Relaxed structures: amorphous C65H30Si5 at 2.087 g/cm³

A learned potential made each cell by melting and quenching, and DFT then relaxed it at 0 K.

A cell of the glass, at a fixed density (C82H38Si6), relaxed in r2SCAN+rVV10:
126
Lattice="9.8243 0 0 0 9.8243 0 0 0 9.8243" pbc="T T T"
C 7.126 2.516 0.135
C 3.236 7.595 0.071
H 9.141 3.284 0.19
C 3.374 5.087 0.207
Si 7.84 8.697 0.226
C 5.021 9.033 0.164
C 9.321 6.783 0.285
C 7.791 6.896 0.443
C 9.63 8.261 0.447
C 2.676 6.364 0.545
C 1.05 1.597 0.603
C 5.686 0.459 0.778
H 0.401 0.752 0.849
C 6.554 3.501 0.868
C 4.046 8.333 0.929
C 4.438 4.825 1.033
C 7.35 4.735 1.118
H 9.789 6.206 1.084
C 0.738 8.807 1.138
C 6.291 9.011 1.086
C 5.12 3.528 1.161
C 1.745 3.838 1.218
H 8.386 4.483 1.36
C 1.325 2.541 1.624
C 4.531 2.47 1.734
C 1.972 6.247 1.672
C 5.293 1.262 1.934
H 3.509 2.497 2.089
C 1.848 4.912 2.168
Si 6.971 6.536 2.242
C 1.501 8.735 2.22
C 4.382 8.313 2.363
C 5.928 8.39 2.366
C 1.511 7.283 2.621
Si 4.835 5.656 2.653
H 4.009 9.274 2.765
H 9.687 0.691 3.022
C 1.234 2.315 3.01
H 0.511 7.016 2.99
C 5.977 0.969 3.066
C 3.923 7.217 3.287
C 6.377 9.412 3.339
C 1.686 9.525 3.37
C 0.812 0.957 3.518
C 1.846 4.737 3.526
H 8.888 7.08 3.838
C 2.458 7.266 3.812
C 1.312 3.422 3.89
C 7.873 6.686 3.961
H 4.53 7.378 4.177
Si 6.722 2.118 4.276
Si 8.427 3.707 4.415
C 2.185 8.724 4.409
Si 5.304 4.261 4.54
C 2.31 5.868 4.461
C 6.965 9.114 4.516
H 0.617 1.052 4.584
C 7.004 7.638 4.795
H 8.599 0.573 4.935
C 7.879 5.436 4.884
H 3.084 1.352 4.966
C 0.481 3.627 5.027
H 3.047 3.56 5.035
C 7.534 0.538 5.182
H 0.674 4.629 5.404
C 6.47 5.433 5.5
C 3.158 5.613 5.513
C 6.146 6.894 5.534
C 3.702 4.226 5.593
H 8.585 5.69 5.687
C 2.219 9.354 5.718
C 2.514 0.919 5.785
C 9.387 2.964 5.949
H 9.186 7.798 5.925
H 4.71 8.368 5.856
H 9.395 1.885 6.025
C 5.03 7.432 6.357
H 6.475 5.015 6.517
C 3.71 6.644 6.46
C 7.275 0.839 6.622
H 6.221 0.636 6.757
H 7.392 1.917 6.768
H 4.742 2.889 6.78
C 1.537 8.753 6.819
H 4.469 0.381 6.875
C 2.194 1.666 6.942
C 3.938 3.606 6.948
H 9.666 4.775 6.898
C 9.027 7.816 7.012
C 9.431 3.758 7.209
H 8.02 7.477 7.192
C 1.472 7.361 7.304
C 2.807 2.837 7.519
C 2.928 7.111 7.487
H 6.553 8.415 7.452
C 9.195 9.231 7.504
C 0.647 9.681 7.508
H 7.325 3.603 7.617
C 8 0.2 7.749
H 5.74 2.148 7.734
H 4.317 4.335 7.674
H 7.754 5.818 7.662
C 0.229 6.932 7.67
C 5.643 7.886 7.695
H 0.492 3.463 7.767
C 1.29 1.101 7.892
C 4.472 0.382 7.966
C 8.26 3.845 8.146
H 3.448 0.572 8.26
H 5.908 7.011 8.291
C 5.308 1.557 8.522
C 8.186 5.314 8.528
C 4.724 8.803 8.513
C 3.5 7.904 8.573
C 2.319 2.96 8.839
C 9.582 6.016 8.777
H 8.903 1.977 8.908
C 7.512 0.294 8.988
H 0.542 5.283 8.988
C 1.44 1.813 9.117
H 4.635 2.217 9.06
C 8.428 2.859 9.307
H 6.224 5.652 9.395
C 6.426 1.224 9.493
C 7.276 5.624 9.708
C 2.443 3.958 9.81

A cell of the glass, at a fixed density (C83H38Si7), relaxed in r2SCAN+rVV10:
128
Lattice="9.9332 0 0 0 9.9332 0 0 0 9.9332" pbc="T T T"
C 1.079 1.536 0.219
C 7.705 4.174 0.152
H 5.156 1.155 0.373
H 5.634 5.507 0.424
C 0.673 8.778 0.363
C 9.652 1.055 0.468
C 3.729 3.498 0.455
H 2.756 6.969 0.601
C 8.603 1.98 0.681
C 9.497 9.627 0.674
C 1.408 2.7 0.866
H 4.662 3.833 0.89
H 1.643 5.675 0.892
C 0.733 7.575 1.003
H 3.583 0.955 1.121
H 7.14 4.155 1.069
C 4.64 0.752 1.246
C 2.646 3.33 1.237
C 1.895 6.704 1.187
C 8.342 9.133 1.3
H 0.564 3.116 1.383
H 3.189 8.433 1.381
C 7.515 1.53 1.488
C 4.995 9.281 1.548
C 7.386 0.163 1.656
C 9.562 7.067 1.745
C 4.201 8.213 1.692
C 8.31 7.79 1.811
H 6.064 3.141 1.964
H 5.518 6.519 2.073
C 4.512 6.872 2.187
H 2.643 1.477 2.43
C 6.508 2.246 2.399
C 6.188 9.653 2.378
H 8.393 4.444 2.528
C 5.37 1.182 2.575
C 9.781 5.999 2.562
C 3.588 6.05 2.732
C 2.211 6.581 2.734
H 9.342 1.226 2.802
H 9.596 3.068 2.786
C 2.738 3.577 2.786
C 7.36 7.427 2.792
H 4.824 4.303 2.886
C 8.658 5.33 3.143
C 1.422 4.141 3.22
C 3.826 4.621 3.192
C 1.153 5.632 3.213
C 6.497 8.49 3.224
C 2.954 2.068 3.294
C 7.448 6.116 3.414
C 0.329 3.272 3.65
C 4.33 1.502 3.723
C 9.346 1.073 3.882
C 7.032 2.559 3.866
Si 9.684 9.174 4.068
Si 1.818 8.206 4.208
C 2.006 1.471 4.316
C 0.595 1.929 4.303
H 3.831 4.608 4.289
C 6.668 5.355 4.304
H 0.948 5.871 4.299
C 7.947 1.456 4.392
H 4.728 2.269 4.392
H 6.144 2.296 4.396
C 5.868 8.407 4.392
C 2.613 0.035 4.525
C 3.961 0.229 4.516
C 7.212 3.965 4.664
Si 9.039 4.283 4.679
C 7.353 0.597 5.243
H 1.727 4.196 5.184
C 5.771 5.977 5.206
C 5.666 7.321 5.228
C 5.096 9.423 5.208
C 1.335 2.148 5.644
H 6.827 3.696 5.652
Si 8.31 9.019 5.76
C 5.993 0.587 5.887
H 5.488 1.551 5.955
H 4.793 4.298 6.01
C 1.389 3.641 6.068
Si 0.654 7.493 6.181
C 5.087 5.296 6.328
H 0.336 5.422 6.344
C 5.125 8.152 6.294
H 3.408 3.52 6.43
C 9.931 4.379 6.362
C 8.679 7.301 6.371
C 1.377 1.207 6.784
Si 0.315 9.634 6.834
C 3.908 6.06 6.904
C 2.564 3.892 7.021
C 4.043 7.507 7.029
C 6.387 0.028 7.223
H 5.794 5.12 7.155
C 6.245 8.625 7.212
H 5.032 2.607 7.381
C 2.811 5.364 7.362
C 7.964 6.695 7.373
C 9.078 4.323 7.636
H 7.42 1.807 7.742
C 3.377 8.428 7.821
H 3.791 9.439 7.813
C 2.007 1.562 7.974
C 8.184 5.408 8.019
Si 1.562 6.522 8.081
C 6.959 7.677 8.104
C 7.165 0.84 8.173
H 9.791 2.401 8.162
C 2.474 2.992 8.244
C 4.96 2.936 8.406
H 8.095 0.35 8.469
C 9.199 3.24 8.5
C 2.271 8.183 8.586
H 7.669 8.284 8.699
H 5.887 3.097 8.939
H 1.696 3.447 8.869
H 0.561 5.888 8.948
C 3.775 3.123 9.004
H 6.588 1.005 9.082
C 5.996 7.122 9.07
C 1.788 0.734 9.164
C 7.433 5.201 9.215
C 1.599 9.242 9.271
H 5.143 7.713 9.361
C 6.276 5.952 9.61
C 8.577 3.165 9.774

A cell of the glass, at a fixed density (C82H38Si6), relaxed in r2SCAN+rVV10:
126
Lattice="9.8243 0 0 0 9.8243 0 0 0 9.8243" pbc="T T T"
C 2.207 6.802 0.086
C 2.275 9.361 0.069
Si 8.546 9.747 0.143
C 4.521 3.182 0.237
C 9.479 5.692 0.163
C 3.218 0.639 0.376
C 8.564 7.87 0.508
H 5.545 7.047 0.638
C 0.876 6.622 0.764
C 3.384 3.047 0.996
C 7.505 4.28 0.984
Si 0.774 9.471 1.122
C 2.827 1.737 1.167
H 7.719 7.617 1.164
Si 9.743 3.281 1.265
C 8.868 4.949 1.292
C 0.089 7.777 1.29
H 5.096 8.624 1.488
Si 5.955 1.872 1.728
H 2.487 4.958 1.685
C 7.284 3.155 1.818
H 2.897 8.205 1.856
C 2.702 3.946 2.018
C 1.84 1.747 2.12
H 3.729 6.726 2.052
Si 7.817 0.734 2.155
H 5.334 4.267 2.184
C 0.459 6.707 2.337
C 1.433 3.152 2.358
C 8.539 2.511 2.479
C 9.12 5.754 2.537
C 3.544 7.688 2.544
C 4.832 8.499 2.538
C 1.285 0.511 2.687
H 4.833 1.863 2.678
H 6.242 6.9 2.918
H 4.627 9.514 2.858
C 4.907 4.577 3.124
H 4.923 5.658 3.098
H 6.919 8.484 3.097
H 2.065 9.706 3.125
H 8.331 9.586 3.16
C 3.521 4.034 3.314
C 6.013 7.908 3.264
H 0.51 0.637 3.435
H 7.505 4.891 3.451
C 8.307 5.611 3.598
C 1.341 7.048 3.577
C 9.287 2.633 3.723
C 0.796 3.308 3.735
C 2.673 7.463 3.724
H 3.569 3.036 3.763
H 5.58 4.221 3.902
H 0.705 4.37 3.995
H 2.948 4.658 4.002
H 3.434 0.503 4.184
H 5.879 7.88 4.342
H 1.428 2.85 4.505
H 5.101 0.067 4.56
H 4.711 6.149 4.715
H 8.768 0.824 4.803
C 8.238 6.304 4.857
C 0.731 7.112 4.89
C 4.141 0.302 4.999
H 6.614 0.927 4.963
C 8.975 1.893 4.966
H 6.419 5.395 5.15
C 3.143 7.626 5.177
C 6.578 1.929 5.382
C 9.293 7.09 5.404
C 7.762 2.543 5.521
H 9.82 1.97 5.639
C 7.122 6.075 5.596
C 4.23 6.575 5.589
C 4.197 1.538 5.813
C 5.298 2.405 5.832
C 1.83 7.258 5.912
C 3.65 8.981 5.855
H 7.876 3.537 5.952
C 3.41 5.51 6.24
C 5.11 3.702 6.29
H 5.953 4.362 6.386
C 2.094 5.861 6.408
C 5.255 7.31 6.432
C 3.054 1.886 6.53
C 3.813 4.181 6.463
C 2.402 9.434 6.579
C 2.794 3.236 6.718
C 1.466 8.454 6.719
C 4.89 8.567 6.67
C 6.661 6.855 6.756
C 9.034 7.668 6.82
C 2.064 0.921 6.871
C 1.144 4.956 6.937
C 7.587 8.026 6.991
C 1.501 3.61 7.128
C 0.163 8.788 7.09
H 5.58 0.672 7.37
C 9.645 0.214 7.593
C 0.836 1.261 7.553
C 7.2 9.179 7.568
C 5.691 9.445 7.638
C 0.083 5.46 7.757
C 0.703 2.649 7.892
C 9.305 6.702 7.914
H 7.871 1.401 8.009
C 8.219 0.367 8.118
H 2.85 5.746 8.259
Si 6.828 6.257 8.756
C 9.822 4.75 8.947
C 4.837 9.315 8.896
H 1.906 9.601 8.889
H 6.057 2.036 9.031
C 0.305 3.346 9.176
C 4.25 8.072 9.239
C 2.938 5.623 9.337
C 8.612 6.767 9.254
C 5.134 6.883 9.444
C 4.406 0.683 9.543
H 1.368 3.385 9.572
H 2.489 4.672 9.562
C 4.406 5.581 9.554
C 2.891 8.001 9.707
C 5.253 1.896 9.756
C 5.163 4.458 9.784
C 6.605 4.751 9.823

A cell of the glass, at a fixed density (C82H38Si6), relaxed in r2SCAN+rVV10:
126
Lattice="9.8243 0 0 0 9.8243 0 0 0 9.8243" pbc="T T T"
C 0.207 1.691 0.048
C 8.781 9.255 0.064
H 3.422 0.243 0.263
C 8.814 0.914 0.401
C 5.14 3.847 0.499
C 2.183 3.04 0.601
C 4.052 9.234 0.599
C 9.307 5.911 0.671
H 9.16 4.851 0.836
H 7.598 5.265 0.803
C 1.24 1.959 0.909
H 6.85 0.787 1.049
C 7.699 1.446 0.995
H 4.101 1.679 1.141
H 3.358 8.521 1.077
H 2.057 5.55 1.151
H 8.431 3.324 1.277
C 4.093 4.429 1.32
Si 5.644 6.563 1.316
C 6.284 3.77 1.507
C 7.536 2.791 1.597
C 3.09 3.498 1.585
C 6.887 5.203 1.6
C 4.971 9.769 1.69
C 9.456 6.785 1.833
Si 8.565 8.541 1.829
C 4.723 1.25 1.923
C 2.108 6.19 2.017
C 1.47 1.271 2.15
H 0.931 0.344 2.29
C 0.994 6.927 2.337
C 4.437 5.433 2.394
Si 6.23 8.543 2.39
H 9.109 4.13 2.689
C 3.264 6.24 2.815
C 3.249 2.859 2.937
C 5.833 3.427 2.942
C 7.511 5.461 3.015
C 8.483 6.597 3.01
C 2.368 1.663 3.102
C 4.819 2.242 3.054
C 7.347 3 3.205
C 8.317 4.235 3.433
C 1.026 7.809 3.381
H 7.711 0.933 3.645
C 5.198 4.706 3.637
C 9.626 8.604 3.594
H 0.264 2.517 3.735
C 6.358 5.605 4.04
C 3.251 7.063 3.964
C 8.61 7.576 3.973
H 9.655 0.885 4.065
C 3.034 3.708 4.137
C 7.469 1.853 4.203
C 2.071 7.763 4.239
C 2.57 0.936 4.331
C 5.009 1.638 4.41
C 0.465 3.353 4.376
Si 6.023 7.412 4.408
C 0.173 9.785 4.497
C 1.687 3.876 4.638
C 4.087 4.357 4.704
C 1.652 0.056 4.777
C 9.16 4.276 4.774
H 8.293 2.001 4.901
C 4.269 7.591 4.91
C 6.226 1.56 4.997
H 6.779 5.208 4.957
C 3.816 1.16 5.205
C 7.762 7.769 5.189
C 0.13 5.443 5.447
C 2.211 8.67 5.401
H 7.675 8.852 5.446
C 1.456 5.035 5.464
H 9.502 9.684 5.476
H 8.551 3.867 5.594
C 3.684 8.62 5.632
H 3.534 2.004 5.877
C 4.277 9.816 6.094
C 3.726 4.645 6.215
C 6.358 1.065 6.35
C 2.453 5.481 6.313
H 1.642 8.347 6.274
H 6.741 5.206 6.382
C 9.592 6.436 6.391
C 8.296 7.087 6.365
H 1.161 1.946 6.513
H 3.296 3.641 6.46
H 6.569 3.48 6.727
C 5.425 0.194 6.914
H 7.246 1.369 6.893
H 0.711 0.42 7.245
C 6.558 4.486 7.163
C 2.094 6.413 7.3
H 1.117 3.866 7.382
C 0.732 6.814 7.422
H 6.457 7.008 7.365
H 8.226 9.665 7.432
C 1.12 1.403 7.461
C 7.529 7.093 7.604
H 2.148 1.306 7.832
Si 4.809 4.653 7.78
H 9.069 2.248 8.038
C 3.174 7.009 8.07
H 2.696 9.132 8.077
C 7.566 4.686 8.21
C 0.266 2.22 8.441
C 0.844 3.623 8.41
C 8.05 5.92 8.396
C 3.344 8.317 8.356
Si 7.517 8.855 8.443
C 5.669 9.463 8.375
C 4.321 6.256 8.593
H 0.102 4.386 8.662
C 0.125 7.46 8.651
H 5.85 2.629 8.789
H 7.939 3.841 8.78
H 0.883 9.429 8.822
H 5.681 0.561 8.977
C 5.073 3.35 9.059
C 0.133 8.72 9.129
C 9.103 6.397 9.248
C 4.585 8.536 9.155
C 1.97 3.829 9.329
H 2.494 4.776 9.267
C 5.047 7.077 9.439

A cell of the glass, at a fixed density (C83H38Si7), relaxed in r2SCAN+rVV10:
128
Lattice="9.9332 0 0 0 9.9332 0 0 0 9.9332" pbc="T T T"
H 1.782 5.784 0.123
H 6.758 6.972 0.247
C 2.981 3.296 0.488
H 4.575 8.152 0.543
C 4.22 0.372 0.637
C 3.746 8.854 0.59
C 5.525 3.218 0.693
H 0.205 3.791 0.663
C 5.626 0.644 1.033
C 6.408 9.3 1.011
C 6.134 1.928 1.085
H 6.077 5.286 1.061
H 3.503 0.965 1.2
C 6.322 4.237 1.171
C 1.635 6.021 1.168
Si 1.163 7.78 1.293
H 5.757 8.533 1.423
C 7.433 2.303 1.642
H 0.918 5.309 1.558
C 8.773 0.112 1.711
H 7.968 8.094 1.714
C 7.511 3.7 1.806
C 2.897 8.414 1.81
C 7.611 9.117 1.874
C 8.542 1.544 1.96
C 3.047 3.384 1.982
C 2.875 5.967 1.978
H 1.601 1.016 2.301
C 3.298 4.738 2.439
H 8.035 6.349 2.442
C 9.668 2.098 2.541
C 8.633 4.277 2.483
C 3.433 7.156 2.469
H 2.829 9.235 2.531
C 8.763 5.634 2.805
C 0.242 8.329 2.777
C 9.703 3.422 2.947
H 7.282 9.147 2.922
C 9.756 9.745 2.859
C 0.722 1.052 2.955
H 3.637 1.472 2.977
C 3.605 2.551 2.956
C 4.461 7.114 3.456
C 4.125 4.704 3.558
C 9.784 6.069 3.633
C 9.889 7.51 3.793
H 9.113 9.829 3.755
H 4.634 9.252 3.91
C 4.184 3.35 4.006
C 0.648 3.822 4.024
C 4.843 5.816 3.964
C 5.044 8.261 4.083
C 0.675 5.16 4.335
C 1.026 1.33 4.399
H 8.347 3.131 4.449
C 6.051 5.643 4.727
H 9.568 7.947 4.733
C 1.16 2.763 4.946
C 6.148 8.075 4.9
H 6.483 1.768 4.966
C 6.781 6.801 4.97
H 1.338 5.538 5.11
H 1.045 9.213 5.066
C 9.865 1.823 5.311
C 8.617 2.522 5.294
C 4.564 3.048 5.291
C 1.396 0.242 5.429
C 6.317 4.563 5.586
C 5.915 1.197 5.693
H 8.754 6.241 5.825
C 7.903 6.882 5.821
H 2.806 7.932 5.788
C 4.691 1.707 5.876
C 6.855 8.888 5.9
H 8.402 4.785 5.965
C 2.738 0.097 6.059
C 5.16 4.024 6.209
C 3.263 8.776 6.309
C 6.739 0.215 6.35
C 0.356 0.877 6.445
C 8.027 2.883 6.437
C 7.553 4.314 6.432
C 7.922 8.077 6.436
C 3.431 1.379 6.547
Si 2.175 2.792 6.62
H 4.493 6.49 6.725
H 2.572 5.673 6.758
H 1.185 7.663 6.781
C 9.162 0.028 6.908
C 9.144 8.605 6.885
C 7.823 0.602 7.396
H 9.799 6.649 7.383
C 0.253 7.665 7.352
C 4.195 8.502 7.399
H 4.997 9.228 7.42
C 1.038 1.676 7.547
H 0.13 4.255 7.524
C 5.118 4.298 7.552
C 8.024 2.102 7.665
C 4.537 7.029 7.68
C 7.444 4.852 7.849
C 2.462 5.513 7.838
Si 2.555 0.749 8.108
C 2.716 3.982 8.139
C 6.112 5.304 8.055
H 1.413 5.696 8.067
H 7.227 2.483 8.318
C 5.833 6.622 8.321
C 4.165 3.794 8.49
C 9.716 4.308 8.559
C 3.342 6.524 8.561
Si 9.676 2.133 8.716
C 8.44 4.849 8.783
H 7.82 7.243 8.849
C 7.545 0.081 8.878
Si 2.948 8.422 8.893
H 5.605 9.198 8.978
Si 0.658 8.437 9.065
C 6.793 7.439 9.183
H 7.077 0.966 9.31
C 2.027 3.587 9.443
C 6.571 8.951 9.393
H 3.714 6.096 9.498
H 4.111 0.828 9.555
C 0.608 3.74 9.591
Si 9.214 0.146 9.79
C 4.304 3.407 9.812
H 8.192 5.125 9.8

A cell of the glass, at a fixed density (C82H38Si6), relaxed in r2SCAN+rVV10:
126
Lattice="9.8243 0 0 0 9.8243 0 0 0 9.8243" pbc="T T T"
C 6.341 7.285 0.11
C 0.245 2.168 0.179
C 4.32 3.549 0.183
C 7.592 9.502 0.17
C 6.837 0.895 0.292
H 8.163 4.447 0.295
H 9.703 7.871 0.276
C 1.21 9.694 0.282
Si 2.775 4.456 0.442
C 9.226 4.329 0.539
H 9.653 5.341 0.469
C 4.85 7.608 0.592
Si 5.88 4.509 0.707
C 0.068 8.782 0.859
C 4.583 9.076 0.922
C 8.665 9.599 0.998
H 6.904 7.215 1.053
Si 4.931 2.208 1.235
C 7.342 1.708 1.259
C 9.684 2.112 1.561
H 5.378 9.41 1.59
C 6.612 2.921 1.691
C 1.878 9.776 1.701
C 8.577 1.085 1.823
C 3.302 9.206 1.778
C 9.441 3.66 1.925
C 4.763 6.827 1.855
C 5.413 5.573 2.119
H 0.025 6.243 2.08
C 0.876 8.66 2.099
H 4.154 1.451 2.231
Si 1.537 3.869 2.329
Si 1.298 1.568 2.645
H 7.153 8.802 2.675
C 7.09 3.609 2.901
C 3.445 8.514 2.917
C 8.402 3.996 3.008
C 4.251 7.335 2.993
C 9.758 6.604 3.116
H 8.689 6.838 3.201
C 0.744 7.869 3.179
C 8.627 0.943 3.338
H 5.65 9.317 3.397
C 5.434 5.357 3.457
H 6.652 1.369 3.577
H 4.005 3.307 3.584
C 6.696 9.103 3.621
C 9.773 1.359 3.949
C 6.07 4.062 3.937
C 7.351 0.648 4.033
C 2.665 8.998 4.028
C 0.231 5.484 4.125
C 8.864 4.651 4.235
C 4.613 6.451 4.165
H 5.122 2.121 4.268
C 4.841 3.179 4.275
H 7.308 7.103 4.255
C 1.435 8.395 4.336
Si 1.948 4.782 4.392
H 4.132 0.629 4.471
C 6.731 7.953 4.628
C 3.294 0.067 4.851
C 3.309 6.006 4.89
H 2.763 6.925 5.077
C 5.385 7.415 5.129
H 4.698 8.253 5.198
C 9.738 1.746 5.328
C 6.722 4.205 5.285
C 8.065 4.563 5.38
H 8.968 7.521 5.443
H 5.575 0.021 5.498
C 7.366 1 5.504
C 2.058 3.296 5.518
H 7.251 8.307 5.52
C 4.532 3.553 5.711
C 1.058 8.42 5.653
H 3.565 5.639 5.88
C 0.952 2.472 5.97
C 6.069 0.774 6.094
C 8.51 1.522 6.054
C 5.736 4.052 6.249
H 0.373 5.755 6.246
C 9.666 7.801 6.224
C 3.104 9.711 6.224
C 3.273 3.385 6.336
H 8.451 4.853 6.348
C 5.594 6.957 6.549
C 2.061 8.796 6.567
H 6.537 6.426 6.665
H 4.782 6.343 6.935
H 9.169 8.524 6.887
C 0.254 6.553 6.987
C 5.207 1.168 7.084
H 8.456 1.873 7.081
C 4.004 0.334 7.21
H 5.626 7.848 7.171
H 5.875 4.332 7.278
H 1.041 0.285 7.397
C 0.851 2.374 7.39
H 0.153 4.327 7.508
H 9.274 6.244 7.669
C 1.509 6.731 7.747
C 2.214 7.948 7.699
C 3.25 3.518 7.784
C 0.904 1.162 8.001
C 0.695 3.632 8.141
H 6.362 2.618 8.173
C 5.406 2.084 8.272
H 6.625 8.747 8.273
C 3.926 9.492 8.449
C 2.069 4.252 8.489
C 2.129 5.745 8.479
H 5.587 5.805 8.534
C 3.299 8.208 8.534
C 4.27 3.081 8.588
H 8.039 7.829 8.747
H 7.32 5.71 8.773
C 7.158 8.353 9.138
C 6.37 5.872 9.289
C 0.828 1.066 9.372
C 0.032 3.373 9.421
C 4.64 0.065 9.534
C 5.51 1.212 9.547
C 3.052 6.087 9.501
C 3.727 7.27 9.479
H 1.821 9.056 9.496
